Computed properties of Mg2GaGe (Amm2)

This crystal was derived from Ca2GaGe (Amm2; itself a constructed crystal) by replacing Ca by Mg.

r2SCAN: meta-GGA DFT (our DFT code), gave the structure
PBEsol: plane-wave DFT (our DFT code), relaxed for itself

Computing times, on virtual CPUs of a shared AMD EPYC server
Method | k-points | One run
r2SCAN (our DFT code) | 9×9×9 | 58 s on 1 CPU
PBEsol (our DFT code) | 9×9×9 | 35 s on 1 CPU
MN12-L (VASP) | 9×9×9 | not given
SCAN (VASP) | 9×9×9 | not given
HSE06 (our DFT code) | 7×7×7 | 83 s on 2 CPUs
One run is the wall time to compute the 4-atom cell from scratch, at fixed geometry with those k-points, plus any analysis of its bands, orbitals and charges, which differs between methods.

The plasma energy is the unscreened one, from the bands' slopes on the Fermi surface, which was sampled on a fine grid of its own, and not on the k-mesh. It is not the plasmon's energy, which is shifted by transitions between bands. Among metals that have been measured, Drude fits to optical data mostly come within 10% of such values for simple and noble metals. They are up to about 40% lower for transition metals and their compounds, and lower still for strongly correlated ones. The mean over directions is a root mean square. The resistivity is only the part that phonons cause in a perfect, ordered crystal, by the Boltzmann equation with harmonic phonons and no thermal expansion. In tests, half of 74 compounds measured 1.1 to 2 times r2SCAN's value, or 1.2 to 2.1 times PBEsol's, in part from their defects. A quarter measured more, carbides often several times as much, and a few about a third less than was computed. The mean over directions is the inverse of the mean conductivity, and is near a polycrystal's value.

data_Mg2GaGe
_symmetry_space_group_name_H-M 'Amm2'
_symmetry_Int_Tables_number 38
_cell_length_a 3.982
_cell_length_b 4.125
_cell_length_c 9.59
_cell_angle_alpha 90
_cell_angle_beta 90
_cell_angle_gamma 90
loop_
_atom_site_label
_atom_site_fract_x
_atom_site_fract_y
_atom_site_fract_z
Mg1 0 0 0.9967
Mg2 0.5 0 0.7254
Ga1 0 0 0.2781
Ge1 0.5 0 0.4425

Formation energy (eV/atom): r2SCAN gives −0.192, PBEsol gives −0.184
Volume per atom (Å³): r2SCAN gives 19.69, PBEsol gives 19.61
Resistivity from phonons at 300 K (mean over directions), in μΩ cm: r2SCAN gives 11.5, PBEsol gives 15.9
Drude plasma energy (mean over directions), in eV: r2SCAN gives 4.75, PBEsol gives 4.79

It has no band gap in r2SCAN. It has none in HSE06 either. Local-orbital PBEsol in the program CP2K has no result, as it failed a test of convergence.

At 0 K, r2SCAN finds no imaginary vibration in a supercell of 192 atoms.